Relaxed structures from a DFT study of these cases:
- a 2-atom Co cluster on bare GaAs(110)
- a single Co adatom on bare GaAs(110)
- a 3-atom Co cluster on bare GaAs(110)

They can include metastable forms and reference structures, such as a clean host or a free molecule. Learned potentials proposed many of the starting structures, and made any amorphous part.

A slab (As30CoGa30, net moment 1 μB), relaxed in r2SCAN+rVV10 with the first 24 atoms held:
61
Lattice="11.9803 0 0 0 11.2952 0 0 0 27" pbc="T T F"
As 1.997 1.584 2
As 5.99 1.584 2
As 9.984 1.584 2
As 1.997 7.231 2
As 5.99 7.231 2
As 9.984 7.231 2
Ga 0 0.396 2.671
Ga 3.993 0.396 2.671
Ga 7.987 0.396 2.671
Ga 0 6.044 2.671
Ga 3.993 6.044 2.671
Ga 7.987 6.044 2.671
Ga 1.997 2.787 4.159
Ga 5.99 2.787 4.159
Ga 9.984 2.787 4.159
As 0 4.21 4.238
As 3.993 4.21 4.238
As 7.987 4.21 4.238
Ga 1.997 8.434 4.159
Ga 5.99 8.434 4.159
Ga 9.984 8.434 4.159
As 0 9.858 4.238
As 3.993 9.858 4.238
As 7.987 9.858 4.238
As 9.985 6.983 6.147
Ga 3.991 0.021 6.234
Ga 7.978 0.043 6.203
Ga 11.977 0.035 6.215
As 9.98 1.455 6.242
As 2.005 7.065 6.237
As 5.987 7.056 6.231
As 1.992 1.465 6.252
As 5.987 1.466 6.25
Ga 0.031 5.597 6.26
Ga 3.996 5.618 6.251
Ga 7.96 5.588 6.266
Ga 9.941 8.407 8.072
As 7.972 9.886 8.133
As 11.975 9.838 8.16
As 4.004 9.863 8.21
As 4.013 4.196 8.269
As 8.02 4.221 8.328
As 11.944 4.238 8.315
Ga 2.012 8.437 8.294
Ga 6.007 8.435 8.277
Ga 9.985 2.706 8.383
Ga 1.981 2.811 8.356
Ga 6.026 2.754 8.386
Ga 0.029 0.312 9.838
Ga 4.003 0.37 9.818
Ga 3.994 6.061 9.8
Ga 7.971 6.166 9.805
Ga 11.977 6.187 9.783
Co 9.907 10.087 9.903
Ga 7.888 0.027 10.179
As 9.966 7.463 10.384
As 9.977 1.415 10.505
As 1.994 1.537 10.479
As 5.998 1.516 10.527
As 2.021 7.291 10.482
As 5.962 7.304 10.475

A slab (As30CoGa30, net moment 1 μB), relaxed in r2SCAN+rVV10 with the first 24 atoms held:
61
Lattice="11.9803 0 0 0 11.2952 0 0 0 27" pbc="T T F"
As 1.997 1.584 2
As 5.99 1.584 2
As 9.984 1.584 2
As 1.997 7.231 2
As 5.99 7.231 2
As 9.984 7.231 2
Ga 0 0.396 2.671
Ga 3.993 0.396 2.671
Ga 7.987 0.396 2.671
Ga 0 6.044 2.671
Ga 3.993 6.044 2.671
Ga 7.987 6.044 2.671
Ga 1.997 2.787 4.159
Ga 5.99 2.787 4.159
Ga 9.984 2.787 4.159
As 0 4.21 4.238
As 3.993 4.21 4.238
As 7.987 4.21 4.238
Ga 1.997 8.434 4.159
Ga 5.99 8.434 4.159
Ga 9.984 8.434 4.159
As 0 9.858 4.238
As 3.993 9.858 4.238
As 7.987 9.858 4.238
Ga 0 0.012 6.219
Ga 3.992 0.012 6.218
Ga 7.985 -0.001 6.239
As 1.996 1.435 6.231
As 5.99 1.44 6.241
As 9.982 1.44 6.241
Ga 4.005 5.624 6.244
Ga 7.985 5.644 6.238
Ga 11.965 5.624 6.245
As 1.995 7.037 6.194
As 5.988 7.079 6.24
As 9.983 7.08 6.242
As 7.986 4.208 8.24
Ga 1.997 8.394 8.214
As 0.005 9.876 8.189
As 3.99 9.876 8.189
As 7.987 9.851 8.232
Ga 1.997 2.731 8.33
Ga 5.979 2.787 8.325
Ga 9.994 2.788 8.324
As 0.02 4.209 8.262
As 3.973 4.21 8.263
Ga 5.976 8.429 8.323
Ga 9.999 8.431 8.323
Co 1.987 10.589 9.623
Ga 7.986 0.379 9.806
Ga 7.988 6.048 9.801
Ga 0.002 6.083 9.799
Ga 3.994 6.082 9.8
Ga 4.077 0.326 9.999
Ga 11.891 0.327 10.007
As 1.997 7.308 10.438
As 2 1.6 10.543
As 6.026 1.603 10.503
As 9.943 1.607 10.503
As 5.996 7.243 10.487
As 9.979 7.244 10.485

A slab (As30CoGa30, net moment 1 μB), relaxed in PBEsol with the first 24 atoms held:
61
Lattice="11.9803 0 0 0 11.2952 0 0 0 27" pbc="T T F"
As 1.997 1.584 2
As 5.99 1.584 2
As 9.984 1.584 2
As 1.997 7.231 2
As 5.99 7.231 2
As 9.984 7.231 2
Ga 0 0.396 2.671
Ga 3.993 0.396 2.671
Ga 7.987 0.396 2.671
Ga 0 6.044 2.671
Ga 3.993 6.044 2.671
Ga 7.987 6.044 2.671
Ga 1.997 2.787 4.159
Ga 5.99 2.787 4.159
Ga 9.984 2.787 4.159
As 0 4.21 4.238
As 3.993 4.21 4.238
As 7.987 4.21 4.238
Ga 1.997 8.434 4.159
Ga 5.99 8.434 4.159
Ga 9.984 8.434 4.159
As 0 9.858 4.238
As 3.993 9.858 4.238
As 7.987 9.858 4.238
As 9.985 6.958 6.127
Ga 3.993 0.033 6.235
Ga 0.005 0.052 6.204
Ga 7.98 0.053 6.204
As 2.006 7.061 6.24
As 5.981 7.06 6.239
As 1.995 1.484 6.262
As 5.991 1.483 6.261
As 9.983 1.466 6.253
Ga 0.039 5.583 6.273
Ga 3.994 5.611 6.26
Ga 7.948 5.583 6.274
Ga 9.983 8.39 8.034
As 7.997 9.84 8.112
As 11.972 9.835 8.114
As 3.997 9.861 8.203
As 3.995 4.189 8.29
Ga 2.002 8.431 8.298
Ga 5.993 8.43 8.298
Ga 9.984 2.717 8.397
Ga 1.959 2.789 8.396
Ga 6.029 2.781 8.4
As 8.028 4.253 8.358
As 11.937 4.256 8.357
Ga 3.992 0.369 9.81
Ga 3.992 6.076 9.804
Ga 7.997 6.258 9.79
Ga 11.962 6.265 9.786
Co 9.962 10.134 9.761
Ga 0.038 0.172 9.92
Ga 7.931 0.129 9.974
As 9.976 7.616 10.396
As 9.979 1.375 10.504
As 1.967 1.502 10.517
As 6.014 1.5 10.525
As 2.032 7.326 10.504
As 5.952 7.327 10.505

A slab (As30CoGa30, net moment 1 μB), relaxed in rev-vdW-DF2 with the first 24 atoms held:
61
Lattice="11.9803 0 0 0 11.2952 0 0 0 27" pbc="T T F"
As 1.997 1.584 2
As 5.99 1.584 2
As 9.984 1.584 2
As 1.997 7.231 2
As 5.99 7.231 2
As 9.984 7.231 2
Ga 0 0.396 2.671
Ga 3.993 0.396 2.671
Ga 7.987 0.396 2.671
Ga 0 6.044 2.671
Ga 3.993 6.044 2.671
Ga 7.987 6.044 2.671
Ga 1.997 2.787 4.159
Ga 5.99 2.787 4.159
Ga 9.984 2.787 4.159
As 0 4.21 4.238
As 3.993 4.21 4.238
As 7.987 4.21 4.238
Ga 1.997 8.434 4.159
Ga 5.99 8.434 4.159
Ga 9.984 8.434 4.159
As 0 9.858 4.238
As 3.993 9.858 4.238
As 7.987 9.858 4.238
Ga 0.002 0.041 6.242
Ga 7.982 0.04 6.244
As 9.984 6.976 6.178
Ga 3.993 0.02 6.273
As 1.995 1.487 6.302
As 5.991 1.487 6.301
As 9.982 1.477 6.293
Ga 0.037 5.576 6.309
Ga 3.994 5.601 6.298
Ga 7.951 5.575 6.31
As 2.005 7.069 6.28
As 5.983 7.067 6.28
Ga 9.981 8.391 8.136
As 7.992 9.864 8.203
As 11.977 9.855 8.197
As 3.999 9.869 8.279
As 3.996 4.193 8.361
As 8.025 4.251 8.422
As 11.939 4.253 8.419
Ga 2 8.42 8.38
Ga 5.997 8.417 8.38
Ga 9.983 2.698 8.487
Ga 1.96 2.768 8.482
Ga 6.028 2.76 8.486
Ga 3.991 6.056 9.943
Ga 7.989 6.223 9.934
Ga 11.971 6.229 9.927
Co 9.967 10.125 9.942
Ga 3.994 0.348 9.96
Ga 0.045 0.148 10.092
Ga 7.931 0.108 10.158
As 9.978 7.593 10.53
As 2.031 7.344 10.638
As 5.951 7.344 10.64
As 9.982 1.422 10.652
As 1.973 1.522 10.662
As 6.012 1.522 10.673

A slab (As30Co2Ga30, net moment 4 μB), relaxed in r2SCAN+rVV10 with the first 24 atoms held:
62
Lattice="11.9803 0 0 0 11.2952 0 0 0 27" pbc="T T F"
As 1.997 1.584 2
As 5.99 1.584 2
As 9.984 1.584 2
As 1.997 7.231 2
As 5.99 7.231 2
As 9.984 7.231 2
Ga 0 0.396 2.671
Ga 3.993 0.396 2.671
Ga 7.987 0.396 2.671
Ga 0 6.044 2.671
Ga 3.993 6.044 2.671
Ga 7.987 6.044 2.671
Ga 1.997 2.787 4.159
Ga 5.99 2.787 4.159
Ga 9.984 2.787 4.159
As 0 4.21 4.238
As 3.993 4.21 4.238
As 7.987 4.21 4.238
Ga 1.997 8.434 4.159
Ga 5.99 8.434 4.159
Ga 9.984 8.434 4.159
As 0 9.858 4.238
As 3.993 9.858 4.238
As 7.987 9.858 4.238
Ga 0.003 0.014 6.239
Ga 3.998 0.048 6.197
Ga 7.996 0.025 6.225
As 1.994 1.459 6.242
As 6.007 1.451 6.234
Ga 3.979 5.598 6.25
As 1.993 7.048 6.221
As 5.999 6.998 6.161
As 9.989 7.071 6.242
As 9.989 1.466 6.259
Ga 8.016 5.6 6.262
Ga 11.977 5.623 6.251
Ga 5.921 8.461 8.071
Ga 2.055 8.475 8.226
As 0.022 9.872 8.235
As 7.977 9.851 8.201
As 3.979 9.97 8.167
As 4.024 4.15 8.258
As 0.026 4.215 8.277
As 7.941 4.233 8.313
Ga 10.002 8.456 8.29
Ga 2.011 2.725 8.383
Ga 5.995 2.657 8.399
Ga 9.971 2.82 8.361
Ga 4.006 6.045 9.736
Ga 11.965 0.396 9.839
Ga 11.955 6.068 9.844
Ga 8.026 6.157 9.803
Ga 7.958 0.346 9.865
Co 5.788 10.013 10.045
As 2.055 7.277 10.425
As 5.938 7.378 10.367
As 5.902 1.383 10.513
As 1.961 1.568 10.542
As 9.949 1.553 10.485
As 10.005 7.336 10.507
Ga 3.747 11.197 10.495
Co 3.919 8.867 11.086

A slab (As30Co2Ga30, net moment 4 μB), relaxed in r2SCAN+rVV10 with the first 24 atoms held:
62
Lattice="11.9803 0 0 0 11.2952 0 0 0 27" pbc="T T F"
As 1.997 1.584 2
As 5.99 1.584 2
As 9.984 1.584 2
As 1.997 7.231 2
As 5.99 7.231 2
As 9.984 7.231 2
Ga 0 0.396 2.671
Ga 3.993 0.396 2.671
Ga 7.987 0.396 2.671
Ga 0 6.044 2.671
Ga 3.993 6.044 2.671
Ga 7.987 6.044 2.671
Ga 1.997 2.787 4.159
Ga 5.99 2.787 4.159
Ga 9.984 2.787 4.159
As 0 4.21 4.238
As 3.993 4.21 4.238
As 7.987 4.21 4.238
Ga 1.997 8.434 4.159
Ga 5.99 8.434 4.159
Ga 9.984 8.434 4.159
As 0 9.858 4.238
As 3.993 9.858 4.238
As 7.987 9.858 4.238
As 1.984 6.959 6.133
Ga 0.013 0.029 6.223
Ga 7.996 0.003 6.246
Ga 4.031 0.097 6.155
As 2.002 1.461 6.241
As 9.981 7.076 6.242
As 6.028 1.48 6.253
As 9.992 1.456 6.257
Ga 4.017 5.589 6.262
Ga 7.996 5.622 6.251
Ga 11.941 5.585 6.26
As 5.993 7.055 6.256
Ga 2.016 8.412 8.031
As 3.914 9.939 8.058
As 0.007 9.846 8.185
As 0.052 4.206 8.301
As 3.972 4.207 8.297
As 7.981 4.2 8.261
Ga 5.94 8.464 8.28
Ga 9.962 8.462 8.292
As 7.959 9.873 8.256
Ga 2.027 2.676 8.407
Ga 5.966 2.757 8.395
Ga 10.012 2.794 8.366
Ga 8.021 6.084 9.762
Ga 11.95 6.155 9.753
Ga 0.047 0.306 9.888
Ga 7.998 0.406 9.859
Ga 3.976 6.062 9.875
Co 2.178 9.992 9.973
Co 4.451 8.857 10.202
As 2.01 7.421 10.391
Ga 4.199 11.246 10.445
As 2.083 1.406 10.522
As 10.038 1.532 10.495
As 6.021 1.585 10.542
As 9.965 7.315 10.484
As 6 7.113 10.681

A slab (As30Co2Ga30, net moment 4 μB), relaxed in r2SCAN+rVV10 with the first 24 atoms held:
62
Lattice="11.9803 0 0 0 11.2952 0 0 0 27" pbc="T T F"
As 1.997 1.584 2
As 5.99 1.584 2
As 9.984 1.584 2
As 1.997 7.231 2
As 5.99 7.231 2
As 9.984 7.231 2
Ga 0 0.396 2.671
Ga 3.993 0.396 2.671
Ga 7.987 0.396 2.671
Ga 0 6.044 2.671
Ga 3.993 6.044 2.671
Ga 7.987 6.044 2.671
Ga 1.997 2.787 4.159
Ga 5.99 2.787 4.159
Ga 9.984 2.787 4.159
As 0 4.21 4.238
As 3.993 4.21 4.238
As 7.987 4.21 4.238
Ga 1.997 8.434 4.159
Ga 5.99 8.434 4.159
Ga 9.984 8.434 4.159
As 0 9.858 4.238
As 3.993 9.858 4.238
As 7.987 9.858 4.238
As 9.986 6.985 6.146
Ga 4.001 0.021 6.233
Ga 7.973 0.034 6.215
Ga 11.978 0.04 6.214
As 5.989 1.472 6.245
As 9.978 1.453 6.243
Ga 3.99 5.621 6.244
As 5.988 7.043 6.217
As 2.001 7.066 6.235
As 1.999 1.464 6.253
Ga 0.03 5.593 6.262
Ga 7.967 5.581 6.266
Ga 9.936 8.408 8.071
Ga 6.012 8.43 8.243
As 0.004 9.847 8.167
As 4.018 9.877 8.219
As 7.95 9.916 8.19
As 4.027 4.212 8.258
As 8.017 4.203 8.317
As 11.943 4.216 8.308
Ga 2.026 8.45 8.283
Ga 6.019 2.733 8.406
Ga 9.975 2.679 8.404
Ga 1.998 2.819 8.351
Ga 0.085 0.336 9.835
Ga 4.028 0.411 9.816
Co 7.935 0.387 9.81
Ga 3.991 6.08 9.787
Ga 8.01 6.141 9.784
Ga 0.033 6.163 9.764
Co 9.871 10.128 9.857
As 9.998 7.427 10.375
As 9.989 1.354 10.524
As 5.998 1.533 10.541
As 2.022 1.568 10.486
As 2.028 7.308 10.477
As 6.004 7.3 10.456
Ga 7.649 9.876 11.309

A slab (As30Co2Ga30, net moment 2 μB), relaxed in PBEsol with the first 24 atoms held:
62
Lattice="11.9803 0 0 0 11.2952 0 0 0 27" pbc="T T F"
As 1.997 1.584 2
As 5.99 1.584 2
As 9.984 1.584 2
As 1.997 7.231 2
As 5.99 7.231 2
As 9.984 7.231 2
Ga 0 0.396 2.671
Ga 3.993 0.396 2.671
Ga 7.987 0.396 2.671
Ga 0 6.044 2.671
Ga 3.993 6.044 2.671
Ga 7.987 6.044 2.671
Ga 1.997 2.787 4.159
Ga 5.99 2.787 4.159
Ga 9.984 2.787 4.159
As 0 4.21 4.238
As 3.993 4.21 4.238
As 7.987 4.21 4.238
Ga 1.997 8.434 4.159
Ga 5.99 8.434 4.159
Ga 9.984 8.434 4.159
As 0 9.858 4.238
As 3.993 9.858 4.238
As 7.987 9.858 4.238
As 9.961 6.939 6.115
Ga 4.007 0.022 6.234
Ga 0.005 0.051 6.21
Ga 7.976 0.057 6.2
As 5.988 1.483 6.243
As 9.986 1.458 6.226
As 2.002 7.061 6.237
As 2.009 1.47 6.259
Ga 7.929 5.549 6.292
Ga 0.044 5.578 6.276
Ga 4.002 5.616 6.266
As 5.995 7.072 6.251
Ga 9.909 8.324 8.038
As 11.962 9.838 8.146
As 3.983 9.861 8.211
As 4.044 4.199 8.289
As 11.951 4.214 8.326
Ga 2 8.42 8.3
Ga 6.018 8.471 8.302
As 7.925 10.061 8.262
Ga 10.007 2.65 8.396
Ga 6.022 2.691 8.432
Ga 2.005 2.812 8.368
As 8.029 4.175 8.351
Co 9.946 10.073 9.563
Ga 0.053 6.199 9.745
Ga 3.967 0.391 9.804
Ga 4.022 6.116 9.776
Ga 8.023 6.16 9.776
Ga 0.135 0.253 9.875
Co 7.951 0.145 9.998
As 9.919 1.123 10.387
As 10.017 7.475 10.396
As 6.079 1.296 10.452
As 2.008 1.592 10.537
As 2.047 7.323 10.508
As 6.032 7.321 10.507
Ga 8.026 9.588 11.36

A slab (As30Co2Ga30, net moment 2 μB), relaxed in rev-vdW-DF2 with the first 24 atoms held:
62
Lattice="11.9803 0 0 0 11.2952 0 0 0 27" pbc="T T F"
As 1.997 1.584 2
As 5.99 1.584 2
As 9.984 1.584 2
As 1.997 7.231 2
As 5.99 7.231 2
As 9.984 7.231 2
Ga 0 0.396 2.671
Ga 3.993 0.396 2.671
Ga 7.987 0.396 2.671
Ga 0 6.044 2.671
Ga 3.993 6.044 2.671
Ga 7.987 6.044 2.671
Ga 1.997 2.787 4.159
Ga 5.99 2.787 4.159
Ga 9.984 2.787 4.159
As 0 4.21 4.238
As 3.993 4.21 4.238
As 7.987 4.21 4.238
Ga 1.997 8.434 4.159
Ga 5.99 8.434 4.159
Ga 9.984 8.434 4.159
As 0 9.858 4.238
As 3.993 9.858 4.238
As 7.987 9.858 4.238
Ga 0.003 0.046 6.237
As 9.954 6.986 6.191
Ga 7.981 0.015 6.266
As 2.014 1.466 6.294
As 5.995 1.473 6.279
As 9.98 1.461 6.265
Ga 0.032 5.586 6.307
Ga 3.997 5.607 6.303
Ga 7.934 5.558 6.317
As 2.001 7.072 6.279
As 5.991 7.083 6.293
Ga 4.012 11.293 6.278
Ga 9.95 8.323 8.199
As -0.001 9.848 8.196
As 4.031 4.188 8.35
As 3.999 9.861 8.3
Ga 1.994 2.77 8.45
As 8.021 4.177 8.387
As 11.955 4.206 8.372
Ga 2.009 8.398 8.394
Ga 6.032 8.439 8.406
As 7.943 10.051 8.385
Ga 10 2.647 8.465
Ga 6.021 2.68 8.492
Co 10.021 10.19 9.697
Ga 0.058 6.122 9.907
Ga 4.018 6.058 9.926
Ga 8.002 6.101 9.911
Ga 3.996 0.372 9.96
Ga 0.145 0.147 10.111
Co 7.969 0.183 10.109
As 9.915 1.225 10.537
As 10.02 7.402 10.545
As 6.097 1.379 10.599
As 2.041 7.312 10.644
As 6.015 7.292 10.649
As 2.002 1.588 10.677
Ga 8.172 9.772 11.695

A slab (As30Co3Ga30, net moment 5 μB), relaxed in r2SCAN+rVV10 with the first 24 atoms held:
63
Lattice="11.9803 0 0 0 11.2952 0 0 0 27" pbc="T T F"
As 1.997 1.584 2
As 5.99 1.584 2
As 9.984 1.584 2
As 1.997 7.231 2
As 5.99 7.231 2
As 9.984 7.231 2
Ga 0 0.396 2.671
Ga 3.993 0.396 2.671
Ga 7.987 0.396 2.671
Ga 0 6.044 2.671
Ga 3.993 6.044 2.671
Ga 7.987 6.044 2.671
Ga 1.997 2.787 4.159
Ga 5.99 2.787 4.159
Ga 9.984 2.787 4.159
As 0 4.21 4.238
As 3.993 4.21 4.238
As 7.987 4.21 4.238
Ga 1.997 8.434 4.159
Ga 5.99 8.434 4.159
Ga 9.984 8.434 4.159
As 0 9.858 4.238
As 3.993 9.858 4.238
As 7.987 9.858 4.238
Ga 3.944 5.755 6.145
As 6.005 1.35 6.179
As 2.007 1.385 6.227
As 9.983 1.419 6.239
Ga 11.968 5.646 6.244
Ga 7.984 5.689 6.196
As 5.982 7.094 6.221
Ga 11.976 11.267 6.249
As 1.953 7.138 6.264
As 9.982 7.11 6.252
Ga 3.995 11.224 6.29
Ga 8.014 11.229 6.265
As 4.07 4.16 7.975
As 8.002 4.232 8.149
As 0.013 4.187 8.23
Ga 6.126 2.567 8.272
Ga 1.984 2.717 8.285
Ga 9.978 2.776 8.318
Ga 6.004 8.375 8.326
Ga 9.972 8.471 8.345
As 0.014 9.868 8.276
As 7.96 9.88 8.316
Ga 2.036 8.447 8.396
As 4.042 9.875 8.351
Ga 11.858 0.49 9.756
Ga 7.723 0.555 9.787
Co 5.891 4.46 9.83
Ga 0.002 6.011 9.809
Ga 8.066 5.995 9.816
Ga 4.264 0.412 10.029
Ga 3.825 5.699 9.957
Co 3.732 3.08 10.13
As 5.95 7.002 10.428
As 2.008 1.466 10.52
As 9.866 1.63 10.479
Co 5.952 1.908 10.532
As 2 7.16 10.516
As 10.008 7.22 10.492
As 5.208 3.588 11.861

A slab (As30Co3Ga30, net moment 5 μB), relaxed in r2SCAN+rVV10 with the first 24 atoms held:
63
Lattice="11.9803 0 0 0 11.2952 0 0 0 27" pbc="T T F"
As 1.997 1.584 2
As 5.99 1.584 2
As 9.984 1.584 2
As 1.997 7.231 2
As 5.99 7.231 2
As 9.984 7.231 2
Ga 0 0.396 2.671
Ga 3.993 0.396 2.671
Ga 7.987 0.396 2.671
Ga 0 6.044 2.671
Ga 3.993 6.044 2.671
Ga 7.987 6.044 2.671
Ga 1.997 2.787 4.159
Ga 5.99 2.787 4.159
Ga 9.984 2.787 4.159
As 0 4.21 4.238
As 3.993 4.21 4.238
As 7.987 4.21 4.238
Ga 1.997 8.434 4.159
Ga 5.99 8.434 4.159
Ga 9.984 8.434 4.159
As 0 9.858 4.238
As 3.993 9.858 4.238
As 7.987 9.858 4.238
Ga 7.975 0.039 6.214
Ga 11.965 0.043 6.223
Ga 3.999 0.057 6.207
As 5.994 6.982 6.158
As 9.991 6.991 6.162
As 2.003 7.064 6.24
As 1.989 1.472 6.26
As 5.995 1.48 6.251
As 9.97 1.47 6.25
Ga 0.034 5.593 6.263
Ga 3.972 5.587 6.266
Ga 7.994 5.558 6.281
Ga 5.986 8.383 8.107
Ga 9.934 8.41 8.104
As 3.998 9.89 8.147
As 7.967 9.926 8.188
As 11.972 9.856 8.182
As 4.038 4.196 8.307
As 11.953 4.213 8.306
Ga 2.014 8.452 8.29
Ga 6.028 2.686 8.439
Ga 9.965 2.706 8.416
Ga 2.006 2.796 8.383
As 7.992 4.236 8.368
Ga 3.967 6.124 9.776
Ga 0.027 6.159 9.753
Ga 7.976 6.23 9.794
Co 6.002 10.279 9.764
Ga 0.034 0.34 9.869
Ga 3.945 0.241 10.043
Co 8.039 0.208 9.96
Co 9.917 10.066 10.008
As 5.946 7.424 10.413
As 10.009 7.43 10.41
As 9.97 1.417 10.52
As 1.993 1.547 10.535
As 2.003 7.327 10.487
As 6.077 1.4 10.559
Ga 7.829 9.829 11.599

A slab (As30Co3Ga30, net moment 1 μB), relaxed in PBEsol with the first 24 atoms held:
63
Lattice="11.9803 0 0 0 11.2952 0 0 0 27" pbc="T T F"
As 1.997 1.584 2
As 5.99 1.584 2
As 9.984 1.584 2
As 1.997 7.231 2
As 5.99 7.231 2
As 9.984 7.231 2
Ga 0 0.396 2.671
Ga 3.993 0.396 2.671
Ga 7.987 0.396 2.671
Ga 0 6.044 2.671
Ga 3.993 6.044 2.671
Ga 7.987 6.044 2.671
Ga 1.997 2.787 4.159
Ga 5.99 2.787 4.159
Ga 9.984 2.787 4.159
As 0 4.21 4.238
As 3.993 4.21 4.238
As 7.987 4.21 4.238
Ga 1.997 8.434 4.159
Ga 5.99 8.434 4.159
Ga 9.984 8.434 4.159
As 0 9.858 4.238
As 3.993 9.858 4.238
As 7.987 9.858 4.238
As 6.013 6.936 6.138
As 9.963 6.925 6.133
Ga 4.004 0.082 6.197
Ga 7.983 0.079 6.204
Ga 11.976 0.078 6.204
As 9.979 1.497 6.242
As 1.999 7.052 6.248
As 1.997 1.498 6.275
As 5.996 1.505 6.255
Ga 7.985 5.477 6.325
Ga 0.043 5.554 6.302
Ga 3.953 5.555 6.302
Ga 6.011 8.304 8.081
Ga 9.924 8.322 8.051
As 4.015 9.829 8.076
As 11.939 9.812 8.07
As 8.019 10.03 8.232
Ga 1.991 8.425 8.308
Ga 9.961 2.693 8.433
Ga 1.994 2.759 8.447
As 4.024 4.202 8.382
As 11.947 4.21 8.388
Ga 6.011 2.674 8.47
As 7.984 4.244 8.466
Co 5.928 10.108 9.6
Co 10.117 10.089 9.62
Ga 3.973 6.23 9.761
Ga 11.975 6.257 9.751
Ga 8.008 6.363 9.824
Ga 3.901 0.043 10.032
Co 7.945 0.079 9.987
Ga 0.127 11.285 10.073
As 9.88 1.082 10.346
As 10.044 7.652 10.45
As 6.072 1.174 10.474
As 1.992 7.383 10.532
As 5.932 7.582 10.461
As 1.997 1.434 10.588
Ga 8.003 9.608 11.452

A slab (As30Co3Ga30, net moment 3 μB), relaxed in rev-vdW-DF2 with the first 24 atoms held:
63
Lattice="11.9803 0 0 0 11.2952 0 0 0 27" pbc="T T F"
As 1.997 1.584 2
As 5.99 1.584 2
As 9.984 1.584 2
As 1.997 7.231 2
As 5.99 7.231 2
As 9.984 7.231 2
Ga 0 0.396 2.671
Ga 3.993 0.396 2.671
Ga 7.987 0.396 2.671
Ga 0 6.044 2.671
Ga 3.993 6.044 2.671
Ga 7.987 6.044 2.671
Ga 1.997 2.787 4.159
Ga 5.99 2.787 4.159
Ga 9.984 2.787 4.159
As 0 4.21 4.238
As 3.993 4.21 4.238
As 7.987 4.21 4.238
Ga 1.997 8.434 4.159
Ga 5.99 8.434 4.159
Ga 9.984 8.434 4.159
As 0 9.858 4.238
As 3.993 9.858 4.238
As 7.987 9.858 4.238
Ga 4.008 0.07 6.235
Ga 11.962 0.058 6.243
As 6.003 6.98 6.199
As 9.98 6.979 6.2
Ga 7.988 0.035 6.259
As 1.992 1.491 6.311
As 6.006 1.504 6.295
As 9.969 1.504 6.298
Ga 7.993 5.519 6.34
Ga 0.039 5.558 6.329
Ga 3.956 5.563 6.327
As 1.996 7.068 6.287
Ga 5.949 8.338 8.196
Ga 9.979 8.348 8.193
As 3.991 9.893 8.192
As 11.955 9.893 8.21
As 7.984 10 8.338
As 4.024 4.194 8.419
As 11.956 4.196 8.428
Ga 1.982 8.433 8.381
Ga 2 2.723 8.529
Ga 6.027 2.674 8.54
Ga 9.954 2.675 8.547
As 7.99 4.264 8.485
Co 5.93 10.204 9.788
Co 9.998 10.199 9.836
Ga 0.02 6.172 9.903
Ga 3.958 6.161 9.901
Ga 7.991 6.316 9.906
Co 7.953 0.197 10.038
Ga 3.885 0.025 10.281
Ga 0.058 0.054 10.281
As 6.08 1.313 10.64
As 1.994 7.39 10.65
As 5.927 7.52 10.575
As 10.037 7.537 10.581
As 9.831 1.318 10.656
As 1.986 1.487 10.754
Ga 7.921 9.815 11.694
